Relaxed structures from a DFT study of these cases:
- a 2-atom Au cluster on bare α-Al2O3(0001)
- a single Au adatom on bare α-Al2O3(0001)
- a 3-atom Au cluster on bare α-Al2O3(0001)
- a 4-atom Au cluster on bare α-Al2O3(0001)
- a 5-atom Au cluster on bare α-Al2O3(0001)
- a 6-atom Au cluster on bare α-Al2O3(0001)

They can include metastable forms and reference structures, such as a clean host or a free molecule. Learned potentials proposed many of the starting structures, and made any amorphous part.

A slab (Al56Au5O84, net moment 1 μB), relaxed in r2SCAN+rVV10 with the first 35 atoms held:
145
Lattice="12.5758 0 0 -6.2879 10.891 0 0 0 25.3" pbc="T T F"
Al 0.001 0 2
Al 8.085 1.556 2
Al 3.594 3.112 2
Al -0.897 4.668 2
Al 7.187 6.224 2
Al 2.696 7.78 2
Al -1.796 9.336 2
O 11.002 0.59 2.137
O 1.299 1.069 2.137
O 3.871 1.453 2.137
O 6.511 2.146 2.137
O 9.383 2.625 2.137
O -0.621 3.009 2.137
O 2.019 3.702 2.137
O 4.892 4.181 2.137
O 7.464 4.565 2.137
O -2.472 5.258 2.137
O 0.401 5.737 2.137
O 2.972 6.121 2.137
O 5.612 6.814 2.137
O -4.091 7.293 2.137
O -1.519 7.677 2.137
O 1.121 8.369 2.137
O 3.994 8.848 2.137
O 6.565 9.233 2.137
O -3.37 9.925 2.137
O -0.498 10.404 2.137
O 2.074 10.789 2.137
Al 5.39 1.038 3.002
Al 0.899 2.593 3.002
Al 8.984 4.149 3.002
Al 4.492 5.705 3.002
Al 0.001 7.261 3.002
Al -4.49 8.817 3.002
Al 3.594 10.373 3.002
Al 2.699 0.524 3.279
Al 10.778 2.077 3.284
Al 6.288 3.632 3.285
Al 1.798 5.185 3.283
Al -2.694 6.738 3.284
Al 5.386 8.295 3.284
Al 0.901 9.854 3.284
O 4.269 0.046 4.292
O 6.792 0.557 4.284
O 9.597 0.929 4.285
O -0.219 1.625 4.277
O 2.298 2.11 4.269
O 5.104 2.477 4.267
O 7.87 3.177 4.285
O 10.376 3.678 4.277
O 0.604 4.049 4.276
O 3.38 4.734 4.267
O 5.894 5.227 4.273
O 8.688 5.619 4.299
O -1.115 6.288 4.281
O 1.397 6.79 4.28
O 4.208 7.161 4.276
O 6.98 7.843 4.284
O -3.084 8.348 4.288
O -0.28 8.712 4.283
O 2.484 9.394 4.289
O 5.012 9.891 4.3
O -4.785 10.263 4.279
Al 0.004 0.028 5.173
Al 8.087 1.557 5.182
Al 3.597 3.114 5.154
Al -0.907 4.665 5.171
Al 7.159 6.216 5.197
Al 2.704 7.772 5.179
Al -1.771 9.325 5.191
Al -4.491 8.818 5.5
Al 5.393 1.041 5.586
Al 0.895 2.599 5.607
Al 8.976 4.155 5.596
Al 4.492 5.698 5.616
Al 0.006 7.258 5.58
Al 3.596 10.363 5.597
O 1.107 0.951 6.448
O 2.207 3.599 6.419
O 4.715 4.056 6.435
O 2.955 6.345 6.441
O 8.371 0.098 6.484
O 11.191 0.469 6.477
O 3.877 1.656 6.454
O 6.685 2.033 6.48
O 9.202 2.531 6.484
O -0.626 3.23 6.464
O 7.47 4.79 6.489
O -2.3 5.154 6.48
O 0.221 5.644 6.482
O 5.796 6.7 6.456
O 8.303 7.282 6.542
O -1.493 7.885 6.482
O 1.281 8.241 6.517
O 3.813 8.747 6.491
O -3.268 9.793 6.538
O -0.704 10.307 6.486
O 6.658 9.401 6.571
Al 2.693 0.58 7.447
Al 1.826 5.163 7.383
Al 10.796 2.086 7.494
Al 6.257 3.646 7.491
Al -2.684 6.731 7.515
Al 5.365 8.247 7.538
Al 0.903 9.854 7.49
Al 3.586 3.131 7.728
Al 12.55 0.036 7.764
Al 8.084 1.563 7.759
Al -0.895 4.648 7.75
Al 7.13 6.196 7.816
Al 2.714 7.751 7.775
Al -1.798 9.342 7.799
Al -4.503 8.767 8.139
O 2.432 2.034 8.55
O 3.227 4.686 8.51
O 6.961 0.451 8.627
O 9.609 1.135 8.623
O -0.365 1.562 8.615
O 5.088 2.695 8.62
O 7.674 3.081 8.629
O -2.02 3.562 8.636
O 0.643 4.201 8.589
O 6.003 5.106 8.636
O 8.694 5.792 8.62
O -1.282 6.171 8.631
O 4.207 7.308 8.625
O 6.778 7.746 8.616
O -2.931 8.227 8.593
O -0.276 8.936 8.647
O 2.296 9.285 8.635
O 5.16 9.794 8.627
O -4.765 10.451 8.625
O -2.212 10.886 8.619
O 1.565 6.635 8.667
Al -0.012 7.274 8.718
Al 5.387 1.047 8.791
Al 8.976 4.142 8.797
Al 3.584 10.366 8.806
Al 0.919 2.569 9.187
Al 4.475 5.693 9.193
Au 1.673 4.98 10.559
Au 1.53 0.091 10.667
Au 3.956 5.582 11.617
Au 1.404 2.684 11.67
Au 1.38 0.502 13.157

A slab (Al56Au5O84, net moment 1 μB), relaxed in r2SCAN+rVV10 with the first 35 atoms held:
145
Lattice="12.5758 0 0 -6.2879 10.891 0 0 0 25.3" pbc="T T F"
Al 0.001 0 2
Al 8.085 1.556 2
Al 3.594 3.112 2
Al -0.897 4.668 2
Al 7.187 6.224 2
Al 2.696 7.78 2
Al -1.796 9.336 2
O 11.002 0.59 2.137
O 1.299 1.069 2.137
O 3.871 1.453 2.137
O 6.511 2.146 2.137
O 9.383 2.625 2.137
O -0.621 3.009 2.137
O 2.019 3.702 2.137
O 4.892 4.181 2.137
O 7.464 4.565 2.137
O -2.472 5.258 2.137
O 0.401 5.737 2.137
O 2.972 6.121 2.137
O 5.612 6.814 2.137
O -4.091 7.293 2.137
O -1.519 7.677 2.137
O 1.121 8.369 2.137
O 3.994 8.848 2.137
O 6.565 9.233 2.137
O -3.37 9.925 2.137
O -0.498 10.404 2.137
O 2.074 10.789 2.137
Al 5.39 1.038 3.002
Al 0.899 2.593 3.002
Al 8.984 4.149 3.002
Al 4.492 5.705 3.002
Al 0.001 7.261 3.002
Al -4.49 8.817 3.002
Al 3.594 10.373 3.002
Al 2.699 0.52 3.286
Al 10.784 2.082 3.284
Al 6.287 3.635 3.285
Al 1.796 5.183 3.283
Al -2.692 6.742 3.286
Al 5.394 8.291 3.279
Al 0.89 9.854 3.278
O 4.283 0.06 4.28
O 6.811 0.561 4.296
O 9.592 0.934 4.288
O -0.23 1.6 4.305
O 2.295 2.111 4.288
O 5.106 2.482 4.28
O 7.869 3.18 4.28
O 10.385 3.673 4.283
O 0.606 4.03 4.279
O 3.377 4.731 4.278
O 5.891 5.234 4.275
O 8.695 5.605 4.283
O -1.117 6.284 4.281
O 1.389 6.776 4.261
O 4.199 7.178 4.285
O 6.975 7.85 4.278
O -3.092 8.343 4.277
O -0.286 8.716 4.273
O 2.491 9.395 4.269
O 5.002 9.908 4.288
O -4.772 10.267 4.284
Al 8.086 1.59 5.196
Al 3.594 3.114 5.184
Al -0.895 4.667 5.187
Al 7.184 6.229 5.176
Al 2.66 7.754 5.15
Al -1.794 9.329 5.176
Al -6.253 10.876 5.193
Al 3.59 10.37 5.473
Al 5.39 1.04 5.585
Al 0.894 2.599 5.599
Al 8.987 4.167 5.594
Al 4.492 5.704 5.614
Al -0.013 7.249 5.616
Al -4.476 8.809 5.589
O 2.963 6.357 6.433
O 5.808 6.72 6.439
O 1.313 8.268 6.424
O 8.438 0.066 6.524
O 1.089 0.964 6.491
O 3.883 1.655 6.482
O 6.698 2.017 6.495
O 9.192 2.545 6.478
O -0.618 3.207 6.495
O 2.192 3.593 6.486
O 4.708 4.068 6.454
O 7.471 4.777 6.478
O -2.295 5.152 6.488
O 0.219 5.618 6.457
O 8.305 7.207 6.493
O -1.527 7.898 6.455
O 3.821 8.853 6.534
O 6.58 9.444 6.491
O -3.2 9.816 6.487
O -0.677 10.311 6.471
O 11.09 0.415 6.587
Al 0.862 9.819 7.444
Al 2.712 0.521 7.485
Al 10.772 2.125 7.538
Al 6.271 3.657 7.487
Al 1.802 5.207 7.498
Al -2.668 6.748 7.496
Al 5.409 8.256 7.458
Al 2.666 7.736 7.732
Al 8.079 1.584 7.807
Al 3.599 3.15 7.768
Al -0.877 4.71 7.774
Al 7.176 6.217 7.759
Al -1.779 9.311 7.764
Al -6.261 10.887 7.818
Al 3.62 10.42 8.042
O 4.214 7.304 8.52
O 2.325 9.341 8.531
O 6.96 0.43 8.631
O 9.609 1.139 8.595
O -0.383 1.534 8.639
O 2.483 2.01 8.621
O 5.115 2.699 8.627
O 7.68 3.108 8.645
O -2.011 3.599 8.649
O 0.632 4.262 8.641
O 3.221 4.678 8.615
O 6.028 5.135 8.588
O 8.701 5.824 8.634
O -1.264 6.23 8.617
O 1.533 6.692 8.598
O 6.784 7.751 8.635
O -2.9 8.225 8.643
O -0.252 8.871 8.588
O 5.138 9.761 8.648
O -2.184 10.845 8.623
O -4.75 10.467 8.654
Al 5.386 1.04 8.765
Al 0.913 2.608 8.792
Al 8.984 4.171 8.804
Al -4.474 8.803 8.763
Al 4.498 5.709 9.145
Al 0.005 7.256 9.181
Au 4.524 8.703 10.669
Au 1.745 9.255 10.685
Au 5.088 6.093 11.534
Au 0.081 7.394 11.697
Au 2.737 7.146 11.894

A slab (Al56Au5O84, net moment 1 μB), relaxed in PBEsol with the first 35 atoms held:
145
Lattice="12.5758 0 0 -6.2879 10.891 0 0 0 25.3" pbc="T T F"
Al 0.001 0 2
Al 8.085 1.556 2
Al 3.594 3.112 2
Al -0.897 4.668 2
Al 7.187 6.224 2
Al 2.696 7.78 2
Al -1.796 9.336 2
O 11.002 0.59 2.137
O 1.299 1.069 2.137
O 3.871 1.453 2.137
O 6.511 2.146 2.137
O 9.383 2.625 2.137
O -0.621 3.009 2.137
O 2.019 3.702 2.137
O 4.892 4.181 2.137
O 7.464 4.565 2.137
O -2.472 5.258 2.137
O 0.401 5.737 2.137
O 2.972 6.121 2.137
O 5.612 6.814 2.137
O -4.091 7.293 2.137
O -1.519 7.677 2.137
O 1.121 8.369 2.137
O 3.994 8.848 2.137
O 6.565 9.233 2.137
O -3.37 9.925 2.137
O -0.498 10.404 2.137
O 2.074 10.789 2.137
Al 5.39 1.038 3.002
Al 0.899 2.593 3.002
Al 8.984 4.149 3.002
Al 4.492 5.705 3.002
Al 0.001 7.261 3.002
Al -4.49 8.817 3.002
Al 3.594 10.373 3.002
Al 2.696 0.519 3.297
Al 10.783 2.068 3.288
Al 6.283 3.633 3.296
Al 1.802 5.186 3.296
Al -2.696 6.75 3.298
Al 5.392 8.299 3.297
Al 0.897 9.852 3.297
O 4.279 0.068 4.29
O 6.785 0.553 4.288
O 9.585 0.945 4.293
O -0.215 1.628 4.275
O 2.308 2.119 4.287
O 5.108 2.493 4.293
O 7.87 3.169 4.291
O 10.384 3.681 4.293
O 0.626 4.049 4.283
O 3.388 4.735 4.287
O 5.913 5.225 4.308
O 8.697 5.595 4.298
O -1.132 6.274 4.317
O 1.393 6.78 4.299
O 4.208 7.152 4.289
O 6.97 7.843 4.286
O -3.087 8.334 4.292
O -0.296 8.707 4.301
O 2.47 9.4 4.296
O 4.984 9.895 4.272
O -4.772 10.265 4.274
Al 8.063 1.537 5.186
Al 3.598 3.12 5.195
Al -0.865 4.652 5.184
Al 7.193 6.251 5.211
Al 2.698 7.775 5.192
Al -1.809 9.342 5.203
Al -6.283 10.887 5.153
Al 8.975 4.149 5.518
Al 5.376 1.036 5.602
Al 0.925 2.584 5.617
Al 4.499 5.706 5.601
Al -0.015 7.268 5.607
Al -4.492 8.824 5.636
Al 3.59 10.359 5.616
O 11.183 0.49 6.433
O 1.123 0.953 6.449
O -0.619 3.244 6.449
O 8.375 0.132 6.507
O 3.879 1.665 6.509
O 6.678 2.027 6.494
O 9.212 2.571 6.52
O 2.208 3.604 6.481
O 4.717 4.094 6.509
O 0.187 5.641 6.509
O 2.985 6.321 6.505
O 5.792 6.694 6.51
O 8.295 7.187 6.481
O -1.519 7.872 6.535
O 1.28 8.26 6.513
O 3.802 8.736 6.478
O 6.542 9.449 6.452
O -3.181 9.826 6.479
O -0.681 10.321 6.515
O 7.538 4.73 6.559
O -2.394 5.071 6.632
Al 10.832 2.055 7.351
Al 2.668 0.518 7.509
Al 6.276 3.631 7.542
Al 1.8 5.173 7.512
Al 5.395 8.327 7.504
Al 0.896 9.861 7.523
Al -2.739 6.797 7.587
Al -6.276 10.872 7.724
Al 8.063 1.551 7.789
Al 3.571 3.109 7.793
Al -0.874 4.659 7.819
Al 7.186 6.292 7.839
Al 2.701 7.796 7.783
Al -1.839 9.348 7.808
Al 8.965 4.199 8.19
O -0.355 1.57 8.51
O 9.638 1.101 8.627
O 7.713 3.087 8.62
O 1.577 6.669 8.647
O 6.789 7.82 8.645
O 5.143 9.823 8.616
O -4.784 10.476 8.62
O 6.973 0.45 8.686
Al 5.38 1.04 8.742
O 2.452 2.008 8.657
O 5.104 2.71 8.67
O 10.532 3.503 8.665
O 0.633 4.222 8.653
O 3.183 4.636 8.67
O 6.07 5.131 8.658
Al 4.486 5.72 8.725
O 8.697 5.829 8.675
O -1.307 6.185 8.677
Al -0.007 7.275 8.711
O 4.217 7.395 8.667
O -2.974 8.272 8.685
O -0.294 8.945 8.67
O 2.296 9.317 8.659
O -2.224 10.873 8.672
Al 0.914 2.589 9.123
Al 3.594 10.319 9.149
Al -4.524 8.866 9.204
Au 10.673 2.01 10.386
Au 0.001 0.061 11.334
Au 0.306 2.703 11.602
Au -4.67 9.008 11.676
Au 3.649 10.72 11.656

A slab (Al56Au5O84, net moment 1 μB), relaxed in rev-vdW-DF2 with the first 35 atoms held:
145
Lattice="12.5758 0 0 -6.2879 10.891 0 0 0 25.3" pbc="T T F"
Al 0.001 0 2
Al 8.085 1.556 2
Al 3.594 3.112 2
Al -0.897 4.668 2
Al 7.187 6.224 2
Al 2.696 7.78 2
Al -1.796 9.336 2
O 11.002 0.59 2.137
O 1.299 1.069 2.137
O 3.871 1.453 2.137
O 6.511 2.146 2.137
O 9.383 2.625 2.137
O -0.621 3.009 2.137
O 2.019 3.702 2.137
O 4.892 4.181 2.137
O 7.464 4.565 2.137
O -2.472 5.258 2.137
O 0.401 5.737 2.137
O 2.972 6.121 2.137
O 5.612 6.814 2.137
O -4.091 7.293 2.137
O -1.519 7.677 2.137
O 1.121 8.369 2.137
O 3.994 8.848 2.137
O 6.565 9.233 2.137
O -3.37 9.925 2.137
O -0.498 10.404 2.137
O 2.074 10.789 2.137
Al 5.39 1.038 3.002
Al 0.899 2.593 3.002
Al 8.984 4.149 3.002
Al 4.492 5.705 3.002
Al 0.001 7.261 3.002
Al -4.49 8.817 3.002
Al 3.594 10.373 3.002
Al 2.696 0.519 3.305
Al 10.782 2.068 3.296
Al 6.283 3.633 3.304
Al 1.803 5.186 3.303
Al -2.695 6.75 3.306
Al 5.391 8.299 3.304
Al 0.896 9.851 3.305
O 4.278 0.066 4.3
O 6.787 0.552 4.298
O 9.584 0.947 4.304
O -0.216 1.626 4.286
O 2.309 2.119 4.296
O 5.108 2.493 4.301
O 7.87 3.17 4.302
O 10.385 3.681 4.305
O 0.626 4.048 4.292
O 3.388 4.733 4.298
O 5.914 5.224 4.319
O 8.697 5.597 4.31
O -1.133 6.272 4.326
O 1.393 6.779 4.307
O 4.207 7.153 4.299
O 6.968 7.844 4.294
O -3.087 8.334 4.3
O -0.295 8.707 4.308
O 2.47 9.4 4.306
O 4.985 9.895 4.283
O -4.773 10.268 4.285
Al 8.062 1.54 5.198
Al 3.6 3.117 5.206
Al -0.862 4.652 5.193
Al 7.191 6.255 5.222
Al 2.695 7.774 5.203
Al -1.808 9.34 5.213
Al -6.284 10.888 5.17
Al 8.976 4.15 5.535
Al 5.376 1.033 5.625
Al 0.925 2.585 5.63
Al 4.498 5.705 5.625
Al -0.016 7.268 5.63
Al -4.492 8.827 5.649
Al 3.59 10.358 5.63
O 8.374 0.128 6.528
O 11.18 0.49 6.456
O 1.123 0.956 6.472
O 3.874 1.664 6.524
O 6.681 2.029 6.51
O 9.214 2.572 6.542
O -0.62 3.24 6.47
O 2.207 3.605 6.502
O 4.718 4.087 6.526
O 0.188 5.636 6.522
O 2.978 6.321 6.521
O 5.795 6.697 6.526
O 8.295 7.191 6.499
O -1.526 7.873 6.545
O 1.284 8.263 6.525
O 3.805 8.735 6.499
O 6.544 9.449 6.474
O -3.183 9.83 6.5
O -0.678 10.312 6.53
O 7.538 4.727 6.586
O -2.394 5.078 6.653
Al 10.833 2.053 7.38
Al 2.671 0.519 7.527
Al 1.8 5.175 7.526
Al 5.394 8.327 7.524
Al 0.895 9.856 7.537
Al 6.272 3.627 7.559
Al -2.736 6.801 7.6
Al 8.06 1.548 7.811
Al 3.573 3.108 7.812
Al -0.871 4.666 7.835
Al 2.698 7.793 7.802
Al -1.833 9.349 7.825
Al -6.277 10.874 7.754
Al 7.18 6.294 7.86
Al 8.958 4.203 8.226
O -0.357 1.567 8.551
O 5.139 9.824 8.644
O -4.783 10.472 8.65
O 6.967 0.45 8.716
O 9.633 1.1 8.657
O 2.452 2.009 8.684
O 5.102 2.703 8.703
O 7.71 3.084 8.65
O 10.53 3.514 8.688
O 0.632 4.222 8.674
O 3.187 4.637 8.698
O 6.064 5.133 8.688
O 8.694 5.835 8.7
O -1.301 6.188 8.71
O 1.573 6.671 8.681
O 4.213 7.388 8.698
O 6.789 7.822 8.673
O -2.97 8.274 8.708
O -0.294 8.937 8.7
O 2.297 9.315 8.681
O -2.216 10.873 8.703
Al 4.485 5.72 8.849
Al -0.005 7.274 8.845
Al 5.38 1.04 8.869
Al 0.913 2.59 9.152
Al -4.519 8.862 9.236
Al 3.591 10.319 9.181
Au 10.617 2.072 10.457
Au 0.05 0.112 11.391
Au 0.301 2.788 11.646
Au -4.66 8.986 11.725
Au 3.656 10.715 11.7

A slab (Al56Au5O84, net moment 1 μB), relaxed in PBEsol with the first 35 atoms held:
145
Lattice="12.5758 0 0 -6.2879 10.891 0 0 0 25.3" pbc="T T F"
Al 0.001 0 2
Al 8.085 1.556 2
Al 3.594 3.112 2
Al -0.897 4.668 2
Al 7.187 6.224 2
Al 2.696 7.78 2
Al -1.796 9.336 2
O 11.002 0.59 2.137
O 1.299 1.069 2.137
O 3.871 1.453 2.137
O 6.511 2.146 2.137
O 9.383 2.625 2.137
O -0.621 3.009 2.137
O 2.019 3.702 2.137
O 4.892 4.181 2.137
O 7.464 4.565 2.137
O -2.472 5.258 2.137
O 0.401 5.737 2.137
O 2.972 6.121 2.137
O 5.612 6.814 2.137
O -4.091 7.293 2.137
O -1.519 7.677 2.137
O 1.121 8.369 2.137
O 3.994 8.848 2.137
O 6.565 9.233 2.137
O -3.37 9.925 2.137
O -0.498 10.404 2.137
O 2.074 10.789 2.137
Al 5.39 1.038 3.002
Al 0.899 2.593 3.002
Al 8.984 4.149 3.002
Al 4.492 5.705 3.002
Al 0.001 7.261 3.002
Al -4.49 8.817 3.002
Al 3.594 10.373 3.002
Al 2.699 0.524 3.291
Al 10.778 2.077 3.296
Al 6.288 3.632 3.297
Al 1.798 5.185 3.296
Al -2.695 6.738 3.297
Al 5.386 8.295 3.296
Al 0.901 9.854 3.296
O 4.267 0.047 4.302
O 6.791 0.553 4.294
O 9.599 0.929 4.295
O -0.22 1.627 4.287
O 2.298 2.108 4.279
O 5.106 2.477 4.276
O 7.868 3.178 4.295
O 10.374 3.675 4.286
O 0.607 4.05 4.287
O 3.379 4.737 4.276
O 5.894 5.226 4.283
O 8.69 5.619 4.309
O -1.117 6.289 4.293
O 1.395 6.787 4.29
O 4.211 7.162 4.285
O 6.978 7.845 4.292
O -3.083 8.346 4.298
O -0.278 8.713 4.294
O 2.482 9.395 4.3
O 5.012 9.889 4.311
O -4.782 10.264 4.288
Al 0.005 0.028 5.186
Al 8.086 1.557 5.194
Al 3.598 3.116 5.164
Al -0.908 4.662 5.184
Al 7.16 6.218 5.212
Al 2.704 7.771 5.191
Al -1.771 9.325 5.205
Al -4.492 8.817 5.515
Al 5.393 1.041 5.599
Al 0.896 2.598 5.625
Al 8.975 4.156 5.61
Al 4.494 5.699 5.632
Al 0.004 7.256 5.592
Al 3.597 10.363 5.61
O 2.209 3.601 6.435
O 4.717 4.054 6.449
O 8.372 0.096 6.503
O 11.19 0.471 6.495
O 1.108 0.948 6.466
O 3.876 1.654 6.472
O 6.683 2.032 6.5
O 9.201 2.533 6.503
O -0.625 3.233 6.482
O 7.469 4.788 6.511
O -2.303 5.154 6.5
O 0.221 5.644 6.506
O 2.955 6.347 6.456
O 5.797 6.703 6.474
O -1.493 7.883 6.503
O 1.276 8.237 6.54
O 3.814 8.749 6.511
O -0.704 10.308 6.506
O 8.303 7.279 6.557
O 6.659 9.402 6.593
O -3.272 9.793 6.561
Al 1.828 5.162 7.408
Al 2.692 0.581 7.475
Al 10.797 2.088 7.519
Al 6.255 3.648 7.518
Al -2.688 6.731 7.541
Al 0.902 9.852 7.517
Al 5.368 8.249 7.564
Al 3.588 3.132 7.748
Al 12.55 0.04 7.79
Al 8.083 1.563 7.783
Al -0.895 4.646 7.778
Al 7.127 6.2 7.844
Al 2.717 7.746 7.799
Al -1.8 9.34 7.827
Al -4.502 8.771 8.16
O 3.23 4.689 8.534
O -0.369 1.567 8.643
O 2.435 2.034 8.576
O 0.648 4.199 8.625
O -2.93 8.222 8.627
O 6.97 0.444 8.66
O 9.61 1.145 8.654
O 5.089 2.705 8.651
O 7.662 3.077 8.661
O -2.014 3.557 8.669
O 6.005 5.105 8.674
O 8.692 5.803 8.655
O -1.291 6.166 8.664
O 1.573 6.623 8.697
Al -0.01 7.272 8.691
O 4.21 7.315 8.661
O 6.775 7.75 8.652
O -0.275 8.942 8.681
O 2.286 9.277 8.667
O 5.167 9.791 8.658
O -4.766 10.459 8.67
O -2.221 10.883 8.651
Al 5.388 1.046 8.774
Al 8.973 4.142 8.783
Al 3.58 10.365 8.791
Al 0.924 2.558 9.249
Al 4.473 5.697 9.24
Au 1.692 4.962 10.557
Au 1.482 0.144 10.688
Au 1.37 2.702 11.729
Au 3.938 5.602 11.657
Au 1.273 0.519 13.182

A slab (Al56Au5O84, net moment 1 μB), relaxed in rev-vdW-DF2 with the first 35 atoms held:
145
Lattice="12.5758 0 0 -6.2879 10.891 0 0 0 25.3" pbc="T T F"
Al 0.001 0 2
Al 8.085 1.556 2
Al 3.594 3.112 2
Al -0.897 4.668 2
Al 7.187 6.224 2
Al 2.696 7.78 2
Al -1.796 9.336 2
O 11.002 0.59 2.137
O 1.299 1.069 2.137
O 3.871 1.453 2.137
O 6.511 2.146 2.137
O 9.383 2.625 2.137
O -0.621 3.009 2.137
O 2.019 3.702 2.137
O 4.892 4.181 2.137
O 7.464 4.565 2.137
O -2.472 5.258 2.137
O 0.401 5.737 2.137
O 2.972 6.121 2.137
O 5.612 6.814 2.137
O -4.091 7.293 2.137
O -1.519 7.677 2.137
O 1.121 8.369 2.137
O 3.994 8.848 2.137
O 6.565 9.233 2.137
O -3.37 9.925 2.137
O -0.498 10.404 2.137
O 2.074 10.789 2.137
Al 5.39 1.038 3.002
Al 0.899 2.593 3.002
Al 8.984 4.149 3.002
Al 4.492 5.705 3.002
Al 0.001 7.261 3.002
Al -4.49 8.817 3.002
Al 3.594 10.373 3.002
Al 2.699 0.524 3.299
Al 10.778 2.077 3.304
Al 6.288 3.632 3.305
Al 1.798 5.186 3.303
Al -2.694 6.738 3.305
Al 5.386 8.295 3.304
Al 0.901 9.854 3.304
O 4.266 0.047 4.312
O 6.792 0.554 4.304
O 9.599 0.93 4.304
O -0.221 1.626 4.296
O 2.298 2.108 4.289
O 5.105 2.479 4.287
O 7.868 3.178 4.304
O 10.376 3.675 4.297
O 0.606 4.05 4.296
O 3.378 4.734 4.286
O 5.894 5.224 4.292
O 8.691 5.62 4.319
O -1.117 6.289 4.301
O 1.397 6.787 4.299
O 4.21 7.162 4.294
O 6.977 7.844 4.304
O -3.084 8.345 4.308
O -0.277 8.714 4.302
O 2.482 9.396 4.307
O 5.013 9.888 4.319
O -4.782 10.265 4.299
Al 0.004 0.027 5.198
Al 8.087 1.557 5.205
Al 3.597 3.114 5.18
Al -0.906 4.665 5.196
Al 7.16 6.216 5.221
Al 2.704 7.773 5.202
Al -1.771 9.325 5.215
Al -4.492 8.817 5.535
Al 5.393 1.041 5.619
Al 0.895 2.598 5.638
Al 8.977 4.155 5.629
Al 4.492 5.698 5.645
Al 0.006 7.257 5.615
Al 3.595 10.364 5.629
O 8.368 0.098 6.52
O 11.19 0.474 6.513
O 1.109 0.95 6.487
O 3.874 1.656 6.492
O 6.685 2.038 6.518
O 9.204 2.529 6.522
O -0.625 3.228 6.505
O 2.205 3.6 6.459
O 4.715 4.057 6.475
O 7.467 4.787 6.526
O -2.298 5.156 6.517
O 0.224 5.639 6.52
O 2.955 6.344 6.478
O 5.794 6.701 6.493
O -1.498 7.884 6.517
O 3.817 8.746 6.526
O -0.701 10.305 6.523
O 8.306 7.276 6.58
O 1.283 8.246 6.551
O 6.651 9.401 6.61
O -3.268 9.797 6.579
Al 1.826 5.164 7.431
Al 2.694 0.582 7.493
Al 10.794 2.086 7.538
Al 6.258 3.644 7.535
Al 0.903 9.854 7.531
Al -2.683 6.729 7.554
Al 5.363 8.249 7.578
Al 12.546 0.037 7.808
Al 8.083 1.563 7.805
Al 3.586 3.131 7.778
Al -0.894 4.648 7.799
Al 2.712 7.753 7.818
Al -1.795 9.342 7.841
Al 7.13 6.193 7.86
Al -4.502 8.766 8.219
O 2.433 2.032 8.613
O 3.225 4.686 8.574
O 6.965 0.449 8.688
O 9.607 1.14 8.686
O -0.371 1.561 8.672
O 5.089 2.699 8.684
O 7.67 3.078 8.692
O -2.016 3.56 8.698
O 0.646 4.204 8.657
O 6.005 5.103 8.696
O 8.695 5.796 8.682
O -1.287 6.167 8.696
O 1.566 6.636 8.726
O 4.205 7.313 8.681
O 6.771 7.742 8.679
O -2.923 8.223 8.656
O -0.275 8.941 8.71
O 2.291 9.283 8.698
O 5.162 9.791 8.689
O -4.769 10.455 8.693
O -2.215 10.882 8.68
Al -0.016 7.275 8.825
Al 5.387 1.045 8.877
Al 8.976 4.142 8.885
Al 3.582 10.366 8.893
Al 0.917 2.563 9.266
Al 4.476 5.697 9.263
Au 1.674 4.994 10.648
Au 1.491 0.07 10.755
Au 3.976 5.654 11.709
Au 1.335 2.682 11.771
Au 1.28 0.468 13.267
